Relaxed point defects in Zn4Al10MgO20 (R3m)

Each is one defect in a periodic cell, named by the atoms that it adds and removes. Nearby atoms may have rearranged, and its site needn't be the most stable one. Unless it was free, the lattice is the bulk crystal's, which may come from another functional.

One O vacancy (Al60Mg6O119Zn24), relaxed in r2SCAN:
209
Lattice="-8.5718 -4.9489 0 -8.5718 4.9489 0 -2.8573 -1.6496 -23.4471" pbc="T T T"
Zn -2.857 -1.65 -23.414
Mg -8.594 -4.962 -22.834
Mg -11.429 0.026 -22.834
Mg -5.692 -0.013 -22.834
O -11.429 -3.283 -22.034
O -5.728 -3.307 -22.034
O -14.27 -3.201 -22.031
O -8.588 -3.201 -22.03
O -15.638 -0.888 -22.03
O -12.951 -0.86 -22.03
O -9.907 -0.86 -22.031
O -7.22 -0.888 -22.03
O -8.558 1.642 -22.034
O -10.113 -5.838 -21.927
O -4.174 -0.889 -21.927
O -11.429 1.779 -21.927
Al -11.429 -4.887 -21.06
Al -15.685 -2.483 -21.066
Al -7.173 -2.483 -21.066
Al -4.339 -2.505 -21.06
Al -12.865 -2.444 -21.066
Al -9.993 -2.444 -21.066
Al -14.309 -0.022 -21.066
Al -8.55 -0.022 -21.066
Al -9.947 2.444 -21.06
O -14.286 -1.65 -20.032
O -8.572 -1.65 -20.032
O -12.681 -3.996 -19.885
O -10.177 -3.996 -19.885
O -6.979 -4.029 -19.883
O -17.121 -1.867 -19.885
O -5.737 -1.867 -19.885
O -11.429 -1.84 -19.883
O -13.057 0.914 -19.885
O -9.801 0.914 -19.885
O -7.308 0.92 -19.883
Zn -8.589 -4.959 -19.414
Zn -11.429 0.02 -19.415
Zn -5.697 -0.01 -19.415
Al -11.429 -3.292 -18.722
Al -5.721 -3.303 -18.722
Zn -2.857 -1.649 -18.683
Al -8.565 1.646 -18.722
Zn -14.286 -1.65 -18.155
Zn -8.572 -1.65 -18.155
O -8.568 -4.947 -17.355
O -11.429 -4.758 -17.428
O -15.868 -2.57 -17.399
O -12.699 -2.56 -17.399
O -10.16 -2.56 -17.399
O -6.99 -2.57 -17.399
O -4.451 -2.57 -17.428
O -11.429 -0.004 -17.355
O -5.718 0.002 -17.355
O -14.292 0.18 -17.399
O -8.566 0.18 -17.399
O -9.835 2.379 -17.428
Al -12.859 -4.149 -16.443
Al -9.999 -4.149 -16.443
Al -7.16 -4.134 -16.417
Al -17.164 -1.636 -16.443
Al -11.429 -1.631 -16.417
Al -5.694 -1.636 -16.443
Al -12.836 0.836 -16.443
Al -10.022 0.836 -16.443
Al -7.127 0.815 -16.417
O -9.833 -5.677 -15.274
O -14.282 -3.495 -15.273
O -8.576 -3.495 -15.273
O -11.429 -3.299 -15.253
O -5.715 -3.3 -15.253
O -15.886 -0.731 -15.273
O -12.691 -0.724 -15.273
O -10.167 -0.724 -15.273
O -6.972 -0.731 -15.273
O -4.454 -0.728 -15.274
O -11.429 1.456 -15.274
O -8.572 1.65 -15.253
Zn -2.857 -1.65 -14.752
Zn -14.286 -1.65 -14.731
Zn -8.572 -1.65 -14.731
Al -8.574 -4.95 -14.131
Al -11.429 0.003 -14.132
Al -5.712 -0.001 -14.132
Al -11.429 -3.3 -13.492
Al -5.714 -3.299 -13.492
Al -8.572 1.65 -13.492
O -12.939 -4.171 -12.89
O -9.92 -4.171 -12.889
O -7.224 -4.171 -12.889
O -17.144 -1.556 -12.889
O -11.429 -1.556 -12.89
O -5.714 -1.556 -12.89
O -12.776 0.778 -12.89
O -10.082 0.778 -12.89
O -7.062 0.778 -12.89
O -14.286 -1.65 -12.733
O -8.572 -1.65 -12.733
O -2.857 -1.65 -12.738
Al -14.286 -3.276 -11.727
Al -8.572 -3.276 -11.726
Al -15.695 -0.836 -11.726
Al -12.878 -0.837 -11.727
Al -9.98 -0.836 -11.727
Al -7.163 -0.836 -11.727
Al -4.265 -0.837 -11.729
Al -1.45 -0.837 -11.729
Al -11.429 1.674 -11.729
O -8.572 -4.949 -10.859
O -11.429 0 -10.86
O -5.714 0 -10.86
O -15.56 -2.385 -10.67
O -13.012 -2.386 -10.67
O -9.846 -2.385 -10.67
O -7.298 -2.385 -10.67
O -4.132 -2.385 -10.671
O -14.286 -0.178 -10.67
O -8.572 -0.178 -10.67
O -2.857 -0.179 -10.671
O -10.155 2.564 -10.671
Zn -11.429 -3.3 -9.931
Zn -5.714 -3.299 -9.931
Zn -8.572 1.65 -9.931
Al -14.286 -1.65 -9.37
Al -2.858 -1.65 -9.37
Al -8.572 -1.649 -9.37
Zn -8.572 -4.949 -8.774
Zn -11.429 0 -8.774
Zn -5.715 0 -8.774
O -8.572 -3.11 -8.21
O -15.551 -0.919 -8.21
O -13.021 -0.92 -8.21
O -9.837 -0.918 -8.21
O -7.307 -0.918 -8.21
O -4.123 -0.92 -8.211
O -1.592 -0.919 -8.211
O -11.43 1.838 -8.211
O -5.714 1.838 -8.21
O -11.427 -3.3 -8.047
O -5.716 -3.3 -8.047
O -8.572 1.652 -8.047
Al -12.855 -2.476 -7.033
Al -10 -2.476 -7.033
Al -7.143 -2.475 -7.033
Al -4.288 -2.476 -7.033
Al -14.287 0 -7.033
Al -8.572 0.003 -7.033
Al -2.856 0 -7.033
Al -10 2.475 -7.033
Al -7.144 2.475 -7.033
O -14.285 -1.65 -6.119
O -2.858 -1.65 -6.119
O -8.572 -1.649 -6.119
O -10.151 -4.037 -6
O -6.993 -4.037 -6
O -11.427 -1.829 -6.001
O -5.717 -1.829 -6.001
O -13.014 0.912 -6.001
O -9.847 0.916 -6.001
O -7.297 0.916 -6.001
O -4.13 0.912 -6.001
O -8.572 3.126 -6
Zn -11.429 0 -5.269
Zn -5.715 0 -5.269
Zn -8.572 -4.949 -5.249
Al -11.423 -3.303 -4.694
Al -5.721 -3.303 -4.694
Al -8.572 1.657 -4.694
Zn -14.281 -1.653 -4.054
Zn -2.863 -1.653 -4.054
Zn -8.572 -1.644 -4.054
O -12.678 -2.578 -3.532
O -10.168 -2.579 -3.526
O -6.976 -2.579 -3.526
O -4.466 -2.578 -3.532
O -14.293 0.197 -3.526
O -8.572 0.208 -3.532
O -2.85 0.197 -3.526
O -9.826 2.382 -3.526
O -7.318 2.382 -3.526
O -8.572 -4.949 -3.358
O -11.429 0 -3.385
O -5.715 0 -3.385
Al -11.426 -1.639 -2.364
Al -5.718 -1.639 -2.364
Al -12.85 0.817 -2.364
Al -10.011 0.822 -2.364
Al -7.132 0.822 -2.364
Al -4.294 0.817 -2.364
Al -9.991 -4.13 -2.347
Al -7.153 -4.13 -2.347
Al -8.572 3.31 -2.347
O -11.424 -3.302 -1.382
O -5.719 -3.302 -1.382
O -12.763 -0.773 -1.386
O -10.093 -0.768 -1.386
O -7.051 -0.768 -1.386
O -4.381 -0.773 -1.386
O -11.432 1.542 -1.386
O -5.712 1.542 -1.386
O -8.572 1.655 -1.382
O -8.572 -3.409 -1.346
O -15.81 -0.77 -1.346
O -1.333 -0.77 -1.346
Mg -14.271 -1.659 -0.598
Mg -2.873 -1.659 -0.598
Mg -8.572 -1.632 -0.598
Zn -11.429 0 0
Zn -5.714 0 0
